Relaxed structures: P3121 Se(10-10) on Fm-3m ZrO2(110)

4 cells of Se(10-10) on 5 of ZrO2(110), with [0001] along [001]; the film is strained by +4.2% and +1.0% in the plane and −1.3% along its normal. The learned potential PET-MAD placed the film on the substrate, for up to three pairs of terminations. DFT then relaxed up to 6 Å on each side of the interface, with the rest of the substrate held and the rest of the film rigid, and the same atoms of each slab alone.

The interface (O110Se72Zr55), relaxed in r2SCAN+rVV10:
237
Lattice="0 5.0807 0 -17.963 0 0 0 0 53.76" pbc="T T F"
O -16.166 1.227 6.571
O -12.574 1.227 6.571
O -8.981 1.227 6.571
O -5.389 1.227 6.571
O -1.796 1.227 6.571
O -16.167 3.863 6.57
O -12.575 3.863 6.57
O -8.982 3.863 6.57
O -5.389 3.863 6.57
O -1.797 3.863 6.57
Zr -14.37 5.079 6.834
Zr -10.777 5.079 6.834
Zr -7.184 5.079 6.834
Zr -3.592 5.079 6.834
Zr 0.001 5.079 6.834
Zr -16.165 2.539 8.225
Zr -12.572 2.539 8.225
Zr -8.98 2.539 8.225
Zr -5.387 2.539 8.225
Zr -1.795 2.539 8.225
O -14.37 1.272 8.407
O -10.777 1.272 8.407
O -7.184 1.272 8.407
O -3.592 1.272 8.407
O 0.001 1.272 8.407
O -14.369 3.796 8.406
O -10.776 3.796 8.406
O -7.184 3.796 8.406
O -3.591 3.796 8.406
O 0.002 3.796 8.406
O -16.166 1.271 10.201
O -12.573 1.271 10.201
O -8.981 1.271 10.201
O -5.388 1.271 10.201
O -1.795 1.271 10.201
O -16.166 3.819 10.201
O -12.574 3.819 10.201
O -8.981 3.819 10.201
O -5.389 3.819 10.201
O -1.796 3.819 10.201
Zr -14.371 0 10.274
Zr -10.778 0 10.274
Zr -7.185 0 10.274
Zr -3.593 0 10.274
Zr 0 0 10.274
O -14.37 1.27 11.99
O -10.778 1.27 11.99
O -7.185 1.27 11.99
O -3.593 1.27 11.99
O 0 1.27 11.99
Zr -16.167 2.54 11.99
Zr -12.574 2.54 11.99
Zr -8.982 2.54 11.99
Zr -5.389 2.54 11.99
Zr -1.796 2.54 11.99
O -14.37 3.811 11.99
O -10.778 3.811 11.99
O -7.185 3.811 11.99
O -3.593 3.811 11.99
O 0 3.811 11.99
Zr -14.37 0 13.786
Zr -10.778 0 13.786
Zr -7.185 0 13.786
Zr -3.593 0 13.786
Zr 0 0 13.786
O -16.167 1.27 13.786
O -12.574 1.27 13.786
O -8.982 1.27 13.786
O -5.389 1.27 13.786
O -1.796 1.27 13.786
O -16.167 3.811 13.786
O -12.574 3.811 13.786
O -8.982 3.811 13.786
O -5.389 3.811 13.786
O -1.796 3.811 13.786
O -14.37 1.27 15.582
O -10.778 1.27 15.582
O -7.185 1.27 15.582
O -3.593 1.27 15.582
O 0 1.27 15.582
Zr -16.167 2.54 15.582
Zr -12.574 2.54 15.582
Zr -8.982 2.54 15.582
Zr -5.389 2.54 15.582
Zr -1.796 2.54 15.582
O -14.37 3.811 15.582
O -10.778 3.811 15.582
O -7.185 3.811 15.582
O -3.593 3.811 15.582
O 0 3.811 15.582
Zr -14.37 0 17.379
Zr -10.778 0 17.379
Zr -7.185 0 17.379
Zr -3.593 0 17.379
Zr 0 0 17.379
O -16.167 1.27 17.379
O -12.574 1.27 17.379
O -8.982 1.27 17.379
O -5.389 1.27 17.379
O -1.796 1.27 17.379
O -16.167 3.811 17.379
O -12.574 3.811 17.379
O -8.982 3.811 17.379
O -5.389 3.811 17.379
O -1.796 3.811 17.379
O -14.37 1.27 19.175
O -10.778 1.27 19.175
O -7.185 1.27 19.175
O -3.593 1.27 19.175
O 0 1.27 19.175
Zr -16.167 2.54 19.175
Zr -12.574 2.54 19.175
Zr -8.982 2.54 19.175
Zr -5.389 2.54 19.175
Zr -1.796 2.54 19.175
O -14.37 3.811 19.175
O -10.778 3.811 19.175
O -7.185 3.811 19.175
O -3.593 3.811 19.175
O 0 3.811 19.175
Zr -14.38 0.024 20.895
Zr -10.773 0.031 20.908
Zr -7.181 0.036 20.916
Zr -3.588 0.035 20.919
Zr -0.008 0.035 20.91
O -16.176 4.05 20.935
O -16.173 1.502 20.995
O -12.555 1.494 20.986
O -8.978 1.512 21.008
O -5.388 1.519 21.02
O -1.798 1.516 21.013
O -12.57 4.038 20.955
O -8.975 4.054 20.956
O -5.389 4.062 20.959
O -1.801 4.06 20.95
O -14.356 1.11 22.735
O -14.383 3.634 22.744
O -17.954 1.076 22.794
O -10.775 1.089 22.784
O -7.191 1.069 22.809
O -3.579 1.066 22.816
O -17.96 3.606 22.804
O -10.777 3.621 22.79
O -7.188 3.599 22.825
O -3.595 3.593 22.824
Zr -16.169 2.45 22.95
Zr -12.576 2.463 22.916
Zr -8.986 2.443 22.971
Zr -5.388 2.436 22.985
Zr -1.789 2.427 22.995
Zr -14.39 4.977 24.326
Zr -7.19 4.945 24.426
Zr -3.568 4.94 24.43
Zr -17.932 4.952 24.412
Zr -10.805 4.962 24.394
O -16.108 1.214 24.565
O -12.585 1.209 24.562
O -9.002 1.201 24.618
O -5.394 1.198 24.625
O -1.757 1.205 24.637
O -16.133 3.835 24.608
O -12.608 3.844 24.571
O -9.016 3.838 24.624
O -5.402 3.836 24.643
O -1.788 3.838 24.621
Se -12.625 2.268 26.871
Se -8.615 2.26 26.912
Se -4.682 2.297 26.875
Se -0.671 2.488 26.952
Se -17.111 0.695 27.248
Se -3.235 0.499 27.486
Se -7.207 0.464 27.644
Se -11.294 0.484 27.734
Se -12.904 3.931 28.535
Se -0.202 4.097 28.637
Se -8.609 3.858 28.678
Se -4.487 3.881 28.653
Se -6.51 2.234 30.644
Se -2.017 2.244 30.643
Se -15.515 2.272 30.607
Se -10.953 2.255 30.624
Se -14.083 0.579 31.446
Se -9.538 0.56 31.532
Se -5.051 0.558 31.528
Se -0.561 0.577 31.544
Se -15.539 3.965 32.297
Se -11.048 3.965 32.297
Se -6.557 3.965 32.297
Se -2.067 3.965 32.297
Se -17.794 2.273 34.285
Se -13.303 2.273 34.285
Se -8.812 2.273 34.285
Se -4.322 2.273 34.285
Se -16.357 0.578 35.131
Se -11.866 0.578 35.131
Se -7.376 0.578 35.131
Se -2.885 0.578 35.131
Se -17.784 3.965 35.983
Se -13.293 3.965 35.983
Se -8.803 3.965 35.983
Se -4.312 3.965 35.983
Se -15.549 2.273 37.971
Se -11.058 2.273 37.971
Se -6.567 2.273 37.971
Se -2.076 2.273 37.971
Se -14.112 0.578 38.817
Se -9.621 0.578 38.817
Se -5.13 0.578 38.817
Se -0.639 0.578 38.817
Se -15.539 3.965 39.668
Se -11.048 3.965 39.668
Se -6.557 3.965 39.668
Se -2.067 3.965 39.668
Se -17.794 2.273 41.656
Se -13.303 2.273 41.656
Se -8.812 2.273 41.656
Se -4.322 2.273 41.656
Se -16.357 0.578 42.503
Se -11.866 0.578 42.503
Se -7.376 0.578 42.503
Se -2.885 0.578 42.503
Se -17.809 3.97 43.325
Se -13.319 3.97 43.325
Se -8.828 3.97 43.325
Se -4.337 3.97 43.325
Se -15.586 2.289 45.422
Se -11.095 2.289 45.422
Se -6.605 2.289 45.422
Se -2.114 2.289 45.422
Se -14.137 0.622 46.318
Se -9.646 0.622 46.318
Se -5.155 0.622 46.318
Se -0.664 0.622 46.318
Se -15.546 3.989 47.086
Se -11.055 3.989 47.086
Se -6.564 3.989 47.086
Se -2.073 3.989 47.086

The strained slab of P3121 Se(10-10) alone (Se72), relaxed in r2SCAN+rVV10:
72
Lattice="0 5.0807 0 -17.963 0 0 0 0 33.6" pbc="T T F"
Se -17.695 2.242 6.739
Se -13.204 2.242 6.739
Se -8.714 2.242 6.739
Se -4.223 2.241 6.739
Se -16.275 0.537 7.554
Se -11.785 0.538 7.554
Se -7.294 0.538 7.554
Se -2.803 0.537 7.554
Se -17.741 3.925 8.41
Se -13.25 3.925 8.41
Se -8.759 3.925 8.41
Se -4.268 3.924 8.41
Se -15.504 2.261 10.449
Se -11.014 2.261 10.449
Se -6.523 2.261 10.449
Se -2.032 2.261 10.449
Se -14.028 0.575 11.277
Se -9.537 0.575 11.277
Se -5.046 0.575 11.277
Se -0.555 0.575 11.277
Se -15.502 3.973 12.122
Se -11.011 3.973 12.122
Se -6.52 3.973 12.122
Se -2.03 3.973 12.122
Se -17.757 2.281 14.11
Se -13.266 2.281 14.11
Se -8.775 2.281 14.11
Se -4.285 2.281 14.11
Se -16.32 0.586 14.956
Se -11.829 0.586 14.956
Se -7.339 0.586 14.956
Se -2.848 0.586 14.956
Se -17.747 3.973 15.807
Se -13.257 3.973 15.807
Se -8.766 3.973 15.807
Se -4.275 3.973 15.807
Se -15.512 2.281 17.796
Se -11.021 2.281 17.796
Se -6.53 2.281 17.796
Se -2.039 2.281 17.796
Se -14.075 0.586 18.642
Se -9.584 0.586 18.642
Se -5.093 0.586 18.642
Se -0.603 0.586 18.642
Se -15.502 3.973 19.493
Se -11.011 3.973 19.493
Se -6.52 3.973 19.493
Se -2.03 3.973 19.493
Se -17.757 2.281 21.481
Se -13.266 2.281 21.481
Se -8.775 2.281 21.481
Se -4.285 2.281 21.481
Se -16.32 0.586 22.328
Se -11.829 0.586 22.328
Se -7.339 0.586 22.328
Se -2.848 0.586 22.328
Se -17.773 3.978 23.151
Se -13.282 3.978 23.151
Se -8.791 3.978 23.151
Se -4.3 3.978 23.151
Se -15.549 2.297 25.247
Se -11.059 2.297 25.247
Se -6.568 2.297 25.247
Se -2.077 2.297 25.247
Se -14.1 0.63 26.143
Se -9.609 0.63 26.143
Se -5.118 0.63 26.143
Se -0.627 0.63 26.143
Se -15.509 3.997 26.911
Se -11.018 3.997 26.911
Se -6.527 3.997 26.911
Se -2.037 3.997 26.911
